Relaxed structures: P63/mmc Ti3AlC2(0001) on I4/mcm Pt3Ge(211)

12 cells of Ti3AlC2(0001) on 2 of Pt3Ge(211), with [11-20] along [1-31]; the film is strained by +4.5% and +0.9% in the plane and −1.5% along its normal. The learned potential PET-MAD placed the film on the substrate, for up to three pairs of terminations. DFT then relaxed up to 6 Å on each side of the interface, with the rest of the substrate held and the rest of the film rigid, and the same atoms of each slab alone.

The interface (24 Al, 48 C, 20 Ge, 60 Pt and 72 Ti atoms), relaxed in r2SCAN+rVV10:
224
Lattice="-2.605 9.2345 0 -11.162 0 0 0 0 43.2" pbc="T T F"
Ge -8.114 7.729 7.429
Ge -2.533 7.729 7.429
Pt -9.611 2.975 7.658
Pt -4.03 2.975 7.658
Pt -10.602 7.232 7.66
Pt -5.021 7.232 7.66
Pt -6.931 2.922 7.772
Pt -1.35 2.922 7.772
Ge -11.107 4.893 8.015
Ge -5.527 4.893 8.015
Pt -9.552 0.255 8.052
Pt -3.971 0.255 8.052
Pt -8.471 5.445 8.332
Pt -2.89 5.445 8.332
Pt -6.773 0.341 8.528
Pt -1.192 0.341 8.528
Pt -12.412 7.268 9.731
Pt -6.831 7.268 9.731
Ge -8.278 2.713 9.775
Ge -2.697 2.713 9.775
Pt -10.815 2.17 9.928
Pt -5.234 2.17 9.928
Pt -9.639 7.253 10.183
Pt -4.058 7.253 10.183
Pt -12.209 4.574 10.29
Pt -6.628 4.574 10.29
Pt -8.566 0.431 10.679
Pt -2.985 0.431 10.679
Ge -13.67 9.151 10.831
Ge -8.089 9.151 10.831
Pt -9.496 4.59 10.88
Pt -3.915 4.59 10.88
Pt -6.902 2.197 12.092
Pt -1.321 2.197 12.092
Ge -11.013 6.777 12.128
Ge -5.432 6.777 12.128
Pt -7.861 6.45 12.181
Pt -2.28 6.45 12.181
Pt -9.674 2.336 12.428
Pt -4.093 2.336 12.428
Pt -9.55 8.658 12.783
Pt -3.969 8.658 12.783
Pt -11.364 4.55 13.025
Pt -5.726 4.567 13.008
Ge -8.228 4.222 13.125
Pt -12.302 8.856 13.12
Ge -2.661 4.209 13.168
Pt -6.782 8.864 13.171
Ge -11.273 1.764 14.281
Pt -9.597 6.289 14.338
Ge -5.482 1.639 14.391
Pt -7.94 1.367 14.52
Pt -3.994 6.332 14.462
Pt -2.542 1.304 14.697
Pt -12.3 6.514 14.892
Pt -6.849 6.603 14.862
Pt -9.66 3.449 15.013
Pt -4.12 3.603 15.099
Pt -2.768 8.809 15.303
Pt -6.895 3.841 15.374
Pt -8.605 8.675 15.391
Pt -1.309 3.702 15.526
Ge -5.266 8.3 15.583
Ge -11.322 8.637 15.7
Ge -2.871 5.742 16.625
Pt -10.548 5.236 16.804
Pt -4.514 1.28 16.934
Ge -7.989 5.716 16.86
Pt -7.526 0.884 17.493
Pt -1.877 1.31 17.622
Ge -6.061 3.033 17.574
Ge -11.25 3.051 17.642
Pt -8.624 3.356 17.608
Pt -6.784 7.953 17.628
Pt -10.302 0.701 17.676
Pt -3.264 3.667 17.715
Pt -5.543 5.458 17.673
Pt -12.258 7.154 17.695
Pt -9.551 7.526 17.666
Pt -3.88 7.809 17.691
Ti -3.729 0.886 19.697
Ti -10.687 5.586 19.672
Ti -2.518 6.325 19.74
Ti -0.752 0.163 19.779
Ti -6.819 1.694 19.812
Ti -9.786 2.428 19.799
Ti -1.69 3.185 19.79
Ti -4.647 4.024 19.831
Ti -7.622 4.727 19.756
Ti -5.495 7.077 19.789
Ti -8.471 7.868 19.83
Ti -11.521 8.63 19.753
C -5.481 0.423 20.801
C -9.38 4.284 20.786
C -12.376 5.027 20.76
C -7.229 6.541 20.829
C -10.244 7.329 20.835
C -13.235 8.09 20.839
C -5.089 8.883 20.835
C -8.503 1.178 20.862
C -11.514 1.935 20.858
C -3.368 2.68 20.857
C -6.39 3.499 20.862
C -4.211 5.789 20.855
Ti -10.214 0.656 22.124
Ti -2.066 1.427 22.117
Ti -5.064 2.195 22.111
Ti -8.087 2.99 22.122
Ti -11.082 3.759 22.093
Ti -2.922 4.516 22.12
Ti -5.944 5.287 22.123
Ti -8.957 6.046 22.096
Ti -11.95 6.821 22.098
Ti -3.788 7.594 22.12
Ti -6.794 8.366 22.123
Ti -9.812 9.126 22.122
C -0.766 0.155 23.399
C -3.777 0.925 23.393
C -6.782 1.696 23.394
C -9.792 2.473 23.391
C -1.633 3.24 23.39
C -4.642 4.004 23.393
C -7.655 4.777 23.395
C -10.66 5.543 23.382
C -2.499 6.313 23.388
C -5.51 7.083 23.392
C -8.516 7.851 23.388
C -11.524 8.621 23.393
Ti -5.493 0.412 24.445
Ti -8.5 1.181 24.445
Ti -11.508 1.951 24.445
Ti -3.354 2.721 24.445
Ti -6.361 3.49 24.445
Ti -9.369 4.26 24.445
Ti -12.376 5.029 24.445
Ti -4.222 5.799 24.445
Ti -7.229 6.568 24.445
Ti -10.237 7.338 24.445
Ti -13.245 8.107 24.445
Ti -5.09 8.877 24.445
Al -10.219 0.665 26.707
Al -2.065 1.434 26.707
Al -5.072 2.204 26.707
Al -8.08 2.973 26.707
Al -11.087 3.743 26.707
Al -2.933 4.512 26.707
Al -5.941 5.282 26.707
Al -8.948 6.051 26.707
Al -11.956 6.821 26.707
Al -3.801 7.59 26.707
Al -6.809 8.36 26.707
Al -9.816 9.13 26.707
Ti -5.493 0.411 28.971
Ti -8.501 1.181 28.971
Ti -11.508 1.95 28.971
Ti -3.354 2.72 28.971
Ti -6.362 3.49 28.971
Ti -9.369 4.259 28.971
Ti -12.377 5.029 28.971
Ti -4.222 5.798 28.971
Ti -7.23 6.568 28.971
Ti -10.237 7.337 28.971
Ti -13.245 8.107 28.971
Ti -5.091 8.876 28.971
C -0.766 0.157 30.016
C -3.774 0.927 30.016
C -6.782 1.696 30.016
C -9.789 2.466 30.016
C -1.635 3.235 30.016
C -4.643 4.005 30.016
C -7.65 4.774 30.016
C -10.658 5.544 30.016
C -2.503 6.314 30.016
C -5.511 7.083 30.016
C -8.518 7.853 30.016
C -11.526 8.622 30.016
Ti -10.215 0.667 31.289
Ti -2.06 1.437 31.289
Ti -5.068 2.206 31.289
Ti -8.075 2.976 31.289
Ti -11.083 3.745 31.289
Ti -2.929 4.515 31.289
Ti -5.936 5.285 31.289
Ti -8.944 6.054 31.289
Ti -11.951 6.824 31.289
Ti -3.797 7.593 31.289
Ti -6.805 8.363 31.289
Ti -9.812 9.132 31.289
C -5.492 0.409 32.56
C -8.5 1.179 32.56
C -11.508 1.948 32.56
C -3.353 2.718 32.56
C -6.361 3.487 32.56
C -9.368 4.257 32.56
C -12.376 5.026 32.56
C -4.221 5.796 32.56
C -7.229 6.565 32.56
C -10.237 7.335 32.56
C -13.244 8.104 32.56
C -5.09 8.874 32.56
Ti -0.766 0.154 33.614
Ti -3.774 0.924 33.614
Ti -6.781 1.694 33.614
Ti -9.789 2.463 33.614
Ti -1.634 3.233 33.614
Ti -4.642 4.002 33.614
Ti -7.65 4.772 33.614
Ti -10.657 5.541 33.614
Ti -2.503 6.311 33.614
Ti -5.51 7.08 33.614
Ti -8.518 7.85 33.614
Ti -11.525 8.62 33.614
Al -10.19 0.683 35.828
Al -2.036 1.452 35.828
Al -5.043 2.222 35.828
Al -8.051 2.991 35.828
Al -11.058 3.761 35.828
Al -2.904 4.53 35.828
Al -5.912 5.3 35.828
Al -8.919 6.07 35.828
Al -11.927 6.839 35.828
Al -3.772 7.609 35.828
Al -6.78 8.378 35.828
Al -9.787 9.148 35.828

The slab of I4/mcm Pt3Ge(211) alone (20 Ge and 60 Pt atoms), relaxed in r2SCAN+rVV10:
80
Lattice="-2.605 9.2345 0 -11.162 0 0 0 0 24" pbc="T T F"
Ge -8.114 7.729 6.813
Ge -2.533 7.729 6.813
Pt -9.611 2.975 7.042
Pt -4.03 2.975 7.042
Pt -10.602 7.232 7.043
Pt -5.021 7.232 7.043
Pt -6.931 2.922 7.155
Pt -1.35 2.922 7.155
Pt -9.552 0.255 7.435
Pt -3.971 0.255 7.435
Ge -11.107 4.893 7.399
Ge -5.527 4.893 7.399
Pt -8.471 5.445 7.716
Pt -2.89 5.445 7.716
Pt -6.773 0.341 7.912
Pt -1.192 0.341 7.912
Pt -12.412 7.268 9.115
Pt -6.831 7.268 9.115
Ge -8.278 2.713 9.159
Ge -2.697 2.713 9.159
Pt -10.815 2.17 9.312
Pt -5.234 2.17 9.312
Pt -9.639 7.253 9.567
Pt -4.058 7.253 9.567
Pt -12.209 4.574 9.674
Pt -6.628 4.574 9.674
Pt -8.566 0.431 10.063
Pt -2.985 0.431 10.063
Ge -13.67 9.151 10.214
Ge -8.089 9.151 10.214
Pt -9.496 4.59 10.264
Pt -3.915 4.59 10.264
Pt -6.902 2.197 11.476
Pt -1.321 2.197 11.476
Ge -11.013 6.777 11.512
Ge -5.432 6.777 11.512
Pt -7.861 6.45 11.564
Pt -2.28 6.45 11.564
Pt -9.674 2.336 11.812
Pt -4.093 2.336 11.812
Pt -9.55 8.658 12.167
Pt -3.969 8.658 12.167
Pt -11.312 4.543 12.404
Pt -5.73 4.543 12.403
Ge -8.171 4.198 12.508
Ge -2.59 4.198 12.508
Pt -12.324 8.839 12.491
Pt -6.743 8.839 12.491
Ge -11.099 1.814 13.778
Ge -5.518 1.813 13.778
Pt -9.662 6.381 13.763
Pt -4.081 6.382 13.763
Pt -8.018 1.337 13.937
Pt -2.437 1.337 13.937
Pt -12.533 6.43 14.301
Pt -6.952 6.43 14.301
Pt -9.583 3.715 14.43
Pt -4.002 3.715 14.429
Pt -8.381 8.803 14.691
Pt -2.8 8.803 14.691
Ge -10.916 8.289 14.841
Ge -5.335 8.289 14.841
Pt -6.778 3.745 14.878
Pt -1.197 3.746 14.879
Pt -9.771 1.384 16.097
Pt -4.19 1.385 16.097
Pt -10.742 5.573 16.298
Pt -5.162 5.573 16.298
Pt -6.977 1.516 16.541
Pt -1.397 1.517 16.543
Ge -8.172 6.114 16.515
Ge -2.591 6.114 16.516
Pt -12.277 8.042 16.848
Pt -6.696 8.043 16.848
Pt -8.577 3.759 16.951
Pt -2.999 3.759 16.951
Pt -9.623 8.062 16.992
Pt -4.041 8.062 16.992
Ge -11.046 3.286 17.195
Ge -5.467 3.287 17.196

The strained slab of P63/mmc Ti3AlC2(0001) alone (24 Al, 48 C and 72 Ti atoms), relaxed in r2SCAN+rVV10:
144
Lattice="-2.605 9.2345 0 -11.162 0 0 0 0 30.24" pbc="T T F"
Ti -0.748 0.161 7.097
Ti -3.756 0.931 7.097
Ti -6.763 1.7 7.097
Ti -9.771 2.47 7.097
Ti -1.616 3.239 7.097
Ti -4.624 4.009 7.097
Ti -7.631 4.778 7.097
Ti -10.639 5.548 7.097
Ti -2.485 6.317 7.097
Ti -5.492 7.087 7.097
Ti -8.5 7.856 7.097
Ti -11.507 8.626 7.097
C -5.479 0.41 8.063
C -8.487 1.18 8.063
C -11.494 1.949 8.063
C -3.34 2.719 8.063
C -6.347 3.488 8.063
C -9.355 4.258 8.063
C -12.363 5.027 8.063
C -4.208 5.797 8.063
C -7.216 6.567 8.063
C -10.223 7.336 8.063
C -13.231 8.106 8.063
C -5.077 8.875 8.063
Ti -10.2 0.671 9.396
Ti -2.046 1.44 9.396
Ti -5.054 2.21 9.396
Ti -8.061 2.979 9.396
Ti -11.069 3.749 9.396
Ti -2.914 4.518 9.396
Ti -5.922 5.288 9.396
Ti -8.93 6.057 9.396
Ti -11.937 6.827 9.396
Ti -3.783 7.596 9.396
Ti -6.79 8.366 9.396
Ti -9.798 9.136 9.396
C -0.752 0.161 10.66
C -3.76 0.93 10.66
C -6.767 1.7 10.66
C -9.775 2.47 10.66
C -1.62 3.239 10.66
C -4.628 4.009 10.66
C -7.635 4.778 10.66
C -10.643 5.548 10.66
C -2.489 6.317 10.66
C -5.496 7.087 10.66
C -8.504 7.856 10.66
C -11.511 8.626 10.66
Ti -5.479 0.414 11.709
Ti -8.487 1.184 11.709
Ti -11.494 1.953 11.709
Ti -3.34 2.723 11.709
Ti -6.347 3.492 11.709
Ti -9.355 4.262 11.709
Ti -12.363 5.031 11.709
Ti -4.208 5.801 11.709
Ti -7.216 6.57 11.709
Ti -10.223 7.34 11.709
Ti -13.231 8.11 11.709
Ti -5.076 8.879 11.709
Al -10.205 0.667 13.972
Al -2.051 1.436 13.972
Al -5.058 2.206 13.972
Al -8.066 2.975 13.972
Al -11.074 3.745 13.972
Al -2.919 4.514 13.972
Al -5.927 5.284 13.972
Al -8.934 6.054 13.972
Al -11.942 6.823 13.972
Al -3.788 7.593 13.972
Al -6.795 8.362 13.972
Al -9.803 9.132 13.972
Ti -5.479 0.414 16.235
Ti -8.487 1.183 16.235
Ti -11.495 1.953 16.235
Ti -3.34 2.722 16.235
Ti -6.348 3.492 16.235
Ti -9.355 4.261 16.235
Ti -12.363 5.031 16.235
Ti -4.208 5.8 16.235
Ti -7.216 6.57 16.235
Ti -10.224 7.34 16.235
Ti -13.231 8.109 16.235
Ti -5.077 8.879 16.235
C -0.753 0.159 17.281
C -3.76 0.929 17.281
C -6.768 1.699 17.281
C -9.775 2.468 17.281
C -1.621 3.238 17.281
C -4.629 4.007 17.281
C -7.636 4.777 17.281
C -10.644 5.546 17.281
C -2.489 6.316 17.281
C -5.497 7.085 17.281
C -8.505 7.855 17.281
C -11.512 8.624 17.281
Ti -10.201 0.67 18.553
Ti -2.047 1.439 18.553
Ti -5.054 2.209 18.553
Ti -8.062 2.978 18.553
Ti -11.069 3.748 18.553
Ti -2.915 4.517 18.553
Ti -5.922 5.287 18.553
Ti -8.93 6.056 18.553
Ti -11.938 6.826 18.553
Ti -3.783 7.595 18.553
Ti -6.791 8.365 18.553
Ti -9.798 9.134 18.553
C -5.479 0.411 19.824
C -8.486 1.181 19.824
C -11.494 1.95 19.824
C -3.339 2.72 19.824
C -6.347 3.489 19.824
C -9.354 4.259 19.824
C -12.362 5.029 19.824
C -4.208 5.798 19.824
C -7.215 6.568 19.824
C -10.223 7.337 19.824
C -13.23 8.107 19.824
C -5.076 8.876 19.824
Ti -0.752 0.157 20.878
Ti -3.76 0.926 20.878
Ti -6.767 1.696 20.878
Ti -9.775 2.465 20.878
Ti -1.621 3.235 20.878
Ti -4.628 4.004 20.878
Ti -7.636 4.774 20.878
Ti -10.643 5.543 20.878
Ti -2.489 6.313 20.878
Ti -5.497 7.083 20.878
Ti -8.504 7.852 20.878
Ti -11.512 8.622 20.878
Al -10.176 0.685 23.092
Al -2.022 1.455 23.092
Al -5.029 2.224 23.092
Al -8.037 2.994 23.092
Al -11.045 3.763 23.092
Al -2.89 4.533 23.092
Al -5.898 5.302 23.092
Al -8.905 6.072 23.092
Al -11.913 6.841 23.092
Al -3.759 7.611 23.092
Al -6.766 8.38 23.092
Al -9.774 9.15 23.092

The interface (24 Al, 48 C, 20 Ge, 60 Pt and 72 Ti atoms), relaxed in r2SCAN+rVV10:
224
Lattice="-2.605 9.2345 0 -11.162 0 0 0 0 43.2" pbc="T T F"
Ge -8.114 7.729 7.581
Ge -2.533 7.729 7.581
Pt -9.611 2.975 7.81
Pt -4.03 2.975 7.81
Pt -10.602 7.232 7.812
Pt -5.021 7.232 7.812
Pt -6.931 2.922 7.924
Pt -1.35 2.922 7.924
Pt -9.552 0.255 8.204
Pt -3.971 0.255 8.204
Ge -11.107 4.893 8.167
Ge -5.527 4.893 8.167
Pt -8.471 5.445 8.485
Pt -2.89 5.445 8.485
Pt -6.773 0.341 8.68
Pt -1.192 0.341 8.68
Ge -8.278 2.713 9.927
Ge -2.697 2.713 9.927
Pt -12.412 7.268 9.883
Pt -6.831 7.268 9.883
Pt -10.815 2.17 10.08
Pt -5.234 2.17 10.08
Pt -9.639 7.253 10.335
Pt -4.058 7.253 10.335
Pt -12.209 4.574 10.443
Pt -6.628 4.574 10.443
Pt -8.566 0.431 10.831
Pt -2.985 0.431 10.831
Pt -9.496 4.59 11.032
Pt -3.915 4.59 11.032
Ge -13.67 9.151 10.982
Ge -8.089 9.151 10.982
Pt -6.902 2.197 12.244
Pt -1.321 2.197 12.244
Pt -7.861 6.45 12.333
Pt -2.28 6.45 12.333
Ge -11.013 6.777 12.28
Ge -5.432 6.777 12.28
Pt -9.674 2.336 12.58
Pt -4.093 2.336 12.58
Pt -9.55 8.658 12.935
Pt -3.969 8.658 12.935
Pt -11.434 4.535 13.147
Ge -8.22 4.194 13.227
Pt -5.743 4.56 13.204
Pt -12.319 8.883 13.322
Pt -6.757 8.864 13.267
Ge -2.768 4.237 13.37
Ge -11.275 1.522 14.321
Pt -9.603 6.186 14.419
Ge -5.523 1.323 14.463
Pt -3.963 6.149 14.601
Pt -7.945 1.434 14.745
Pt -2.529 1.29 14.802
Pt -12.25 6.638 14.998
Pt -9.897 3.373 15.133
Pt -6.617 6.829 15.064
Pt -4.404 3.327 15.341
Pt -2.99 8.642 15.52
Pt -1.632 3.822 15.621
Pt -7.212 4.121 15.562
Pt -8.875 8.476 15.768
Ge -11.452 8.716 16.003
Ge -5.484 8.559 16.345
Ge -8.452 5.999 16.646
Ge -2.629 5.933 16.761
Pt -10.759 5.289 16.898
Pt -4.599 1.016 17.226
Ge -11.02 2.853 17.217
Ge -5.932 3.137 17.362
Pt -5.358 5.608 17.384
Pt -7.52 1.092 17.575
Pt -1.89 1.549 17.65
Pt -10.319 0.565 17.853
Pt -8.647 3.673 17.998
Pt -3.288 3.845 17.976
Pt -3.742 7.84 18.042
Pt -7.34 7.582 18.089
Pt -12.093 6.995 18.503
Al -5.887 0.19 19.283
Al -10.649 5.098 19.44
Al -3.667 1.576 19.55
Al -7.75 5.464 19.553
Al -2.838 5.971 19.562
Al -5.509 7.026 19.629
Al -11.43 9.122 19.637
Al -0.999 0.414 19.728
Al -7.153 2.461 19.677
Al -1.605 3.259 19.709
Al -5.04 4.236 19.701
Al -9.991 2.427 19.752
Pt -9.627 7.354 19.807
Ti -5.274 2.307 21.848
Ti -12.088 6.937 21.793
Ti -6.984 8.462 21.818
Ti -7.388 0.021 21.919
Ti -10.372 0.792 21.932
Ti -2.221 1.539 21.94
Ti -11.27 3.809 21.915
Ti -3.123 4.584 21.898
Ti -6.12 5.386 21.922
Ti -3.969 7.683 21.862
Ti -8.294 3.106 21.969
Ti -9.141 6.147 21.959
C -5.656 0.51 22.922
C -12.552 5.147 22.913
C -7.405 6.699 22.935
C -13.398 8.194 22.892
C -5.271 8.956 22.919
C -8.669 1.299 22.99
C -11.679 2.047 22.989
C -3.548 2.812 22.951
C -6.547 3.595 22.964
C -9.567 4.364 22.984
C -4.389 5.906 22.954
C -10.426 7.451 22.971
Ti -0.948 0.24 24.23
Ti -3.961 1.021 24.211
Ti -6.954 1.8 24.231
Ti -1.826 3.336 24.238
Ti -4.825 4.096 24.226
Ti -7.83 4.878 24.247
Ti -10.859 5.648 24.225
Ti -2.673 6.412 24.197
Ti -5.69 7.192 24.215
Ti -8.697 7.963 24.223
Ti -11.709 8.711 24.224
Ti -9.977 2.562 24.254
C -10.398 0.764 25.51
C -2.244 1.534 25.51
C -5.252 2.303 25.51
C -8.259 3.073 25.51
C -11.267 3.842 25.51
C -3.112 4.612 25.51
C -6.12 5.381 25.51
C -9.127 6.151 25.51
C -12.135 6.92 25.51
C -3.981 7.69 25.51
C -6.988 8.46 25.51
C -9.996 9.229 25.51
Ti -5.672 0.51 26.556
Ti -8.68 1.279 26.556
Ti -11.687 2.049 26.556
Ti -3.533 2.818 26.556
Ti -6.54 3.588 26.556
Ti -9.548 4.357 26.556
Ti -12.556 5.127 26.556
Ti -4.401 5.896 26.556
Ti -7.409 6.666 26.556
Ti -10.416 7.436 26.556
Ti -13.424 8.205 26.556
Ti -5.269 8.975 26.556
Al -0.944 0.256 28.819
Al -3.952 1.026 28.819
Al -6.96 1.795 28.819
Al -9.967 2.565 28.819
Al -1.813 3.334 28.819
Al -4.82 4.104 28.819
Al -7.828 4.873 28.819
Al -10.835 5.643 28.819
Al -2.681 6.413 28.819
Al -5.689 7.182 28.819
Al -8.696 7.952 28.819
Al -11.704 8.721 28.819
Ti -5.672 0.51 31.083
Ti -8.68 1.279 31.083
Ti -11.687 2.049 31.083
Ti -3.533 2.818 31.083
Ti -6.54 3.588 31.083
Ti -9.548 4.357 31.083
Ti -12.556 5.127 31.083
Ti -4.401 5.896 31.083
Ti -7.409 6.666 31.083
Ti -10.416 7.436 31.083
Ti -13.424 8.205 31.083
Ti -5.269 8.975 31.083
C -10.399 0.764 32.125
C -2.244 1.534 32.125
C -5.252 2.303 32.125
C -8.259 3.073 32.125
C -11.267 3.842 32.125
C -3.112 4.612 32.125
C -6.12 5.382 32.125
C -9.128 6.151 32.125
C -12.135 6.921 32.125
C -3.981 7.69 32.125
C -6.989 8.46 32.125
C -9.996 9.229 32.125
Ti -0.954 0.253 33.377
Ti -3.961 1.023 33.377
Ti -6.969 1.792 33.377
Ti -9.976 2.562 33.377
Ti -1.822 3.332 33.377
Ti -4.83 4.101 33.377
Ti -7.837 4.871 33.377
Ti -10.845 5.64 33.377
Ti -2.69 6.41 33.377
Ti -5.698 7.179 33.377
Ti -8.705 7.949 33.377
Ti -11.713 8.718 33.377
C -5.675 0.509 34.71
C -8.682 1.279 34.71
C -11.69 2.049 34.71
C -3.536 2.818 34.71
C -6.543 3.588 34.71
C -9.551 4.357 34.71
C -12.558 5.127 34.71
C -4.404 5.896 34.71
C -7.411 6.666 34.71
C -10.419 7.435 34.71
C -13.427 8.205 34.71
C -5.272 8.974 34.71
Ti -10.407 0.76 35.642
Ti -2.252 1.53 35.642
Ti -5.26 2.299 35.642
Ti -8.268 3.069 35.642
Ti -11.275 3.838 35.642
Ti -3.121 4.608 35.642
Ti -6.128 5.377 35.642
Ti -9.136 6.147 35.642
Ti -12.143 6.916 35.642
Ti -3.989 7.686 35.642
Ti -6.997 8.456 35.642
Ti -10.004 9.225 35.642

The strained slab of P63/mmc Ti3AlC2(0001) alone (24 Al, 48 C and 72 Ti atoms), relaxed in r2SCAN+rVV10:
144
Lattice="-2.605 9.2345 0 -11.162 0 0 0 0 30.24" pbc="T T F"
Al -0.957 0.263 7.142
Al -3.964 1.033 7.142
Al -6.972 1.802 7.142
Al -9.979 2.572 7.142
Al -1.825 3.341 7.142
Al -4.833 4.111 7.142
Al -7.84 4.88 7.142
Al -10.848 5.65 7.142
Al -2.693 6.42 7.142
Al -5.701 7.189 7.142
Al -8.709 7.959 7.142
Al -11.716 8.728 7.142
Ti -7.381 0.021 9.334
Ti -10.389 0.791 9.334
Ti -2.234 1.56 9.334
Ti -5.242 2.33 9.334
Ti -8.249 3.099 9.334
Ti -11.257 3.869 9.334
Ti -3.103 4.638 9.334
Ti -6.11 5.408 9.334
Ti -9.118 6.177 9.334
Ti -12.125 6.947 9.334
Ti -3.971 7.717 9.334
Ti -6.978 8.486 9.334
C -5.664 0.535 10.404
C -8.671 1.304 10.404
C -11.679 2.074 10.404
C -3.525 2.843 10.404
C -6.532 3.613 10.404
C -9.54 4.382 10.404
C -12.547 5.152 10.404
C -4.393 5.922 10.404
C -7.4 6.691 10.404
C -10.408 7.461 10.404
C -13.416 8.23 10.404
C -5.261 9 10.404
Ti -0.943 0.275 11.672
Ti -3.95 1.044 11.672
Ti -6.958 1.814 11.672
Ti -9.965 2.584 11.672
Ti -1.811 3.353 11.672
Ti -4.819 4.123 11.672
Ti -7.826 4.892 11.672
Ti -10.834 5.662 11.672
Ti -2.679 6.431 11.672
Ti -5.687 7.201 11.672
Ti -8.694 7.97 11.672
Ti -11.702 8.74 11.672
C -7.384 0.013 12.96
C -10.392 0.783 12.96
C -2.238 1.552 12.96
C -5.245 2.322 12.96
C -8.253 3.091 12.96
C -11.26 3.861 12.96
C -3.106 4.631 12.96
C -6.114 5.4 12.96
C -9.121 6.17 12.96
C -12.129 6.939 12.96
C -3.974 7.709 12.96
C -6.982 8.478 12.96
Ti -5.666 0.528 14.006
Ti -8.673 1.298 14.006
Ti -11.681 2.068 14.006
Ti -3.526 2.837 14.006
Ti -6.534 3.607 14.006
Ti -9.542 4.376 14.006
Ti -12.549 5.146 14.006
Ti -4.395 5.915 14.006
Ti -7.402 6.685 14.006
Ti -10.41 7.454 14.006
Ti -13.417 8.224 14.006
Ti -5.263 8.993 14.006
Al -0.938 0.275 16.269
Al -3.946 1.044 16.269
Al -6.953 1.814 16.269
Al -9.961 2.584 16.269
Al -1.806 3.353 16.269
Al -4.814 4.123 16.269
Al -7.822 4.892 16.269
Al -10.829 5.662 16.269
Al -2.675 6.431 16.269
Al -5.682 7.201 16.269
Al -8.69 7.97 16.269
Al -11.697 8.74 16.269
Ti -5.666 0.528 18.533
Ti -8.673 1.298 18.533
Ti -11.681 2.067 18.533
Ti -3.526 2.837 18.533
Ti -6.534 3.607 18.533
Ti -9.542 4.376 18.533
Ti -12.549 5.146 18.533
Ti -4.395 5.915 18.533
Ti -7.402 6.685 18.533
Ti -10.41 7.454 18.533
Ti -13.417 8.224 18.533
Ti -5.263 8.993 18.533
C -7.385 0.013 19.575
C -10.392 0.783 19.575
C -2.238 1.553 19.575
C -5.245 2.322 19.575
C -8.253 3.092 19.575
C -11.261 3.861 19.575
C -3.106 4.631 19.575
C -6.114 5.4 19.575
C -9.121 6.17 19.575
C -12.129 6.939 19.575
C -3.975 7.709 19.575
C -6.982 8.479 19.575
Ti -0.947 0.272 20.827
Ti -3.955 1.042 20.827
Ti -6.962 1.811 20.827
Ti -9.97 2.581 20.827
Ti -1.816 3.35 20.827
Ti -4.823 4.12 20.827
Ti -7.831 4.889 20.827
Ti -10.838 5.659 20.827
Ti -2.684 6.429 20.827
Ti -5.691 7.198 20.827
Ti -8.699 7.968 20.827
Ti -11.707 8.737 20.827
C -5.668 0.528 22.16
C -8.676 1.298 22.16
C -11.684 2.067 22.16
C -3.529 2.837 22.16
C -6.537 3.606 22.16
C -9.544 4.376 22.16
C -12.552 5.146 22.16
C -4.398 5.915 22.16
C -7.405 6.685 22.16
C -10.413 7.454 22.16
C -13.42 8.224 22.16
C -5.266 8.993 22.16
Ti -7.393 0.009 23.092
Ti -10.4 0.779 23.092
Ti -2.246 1.548 23.092
Ti -5.254 2.318 23.092
Ti -8.261 3.088 23.092
Ti -11.269 3.857 23.092
Ti -3.114 4.627 23.092
Ti -6.122 5.396 23.092
Ti -9.13 6.166 23.092
Ti -12.137 6.935 23.092
Ti -3.983 7.705 23.092
Ti -6.99 8.474 23.092
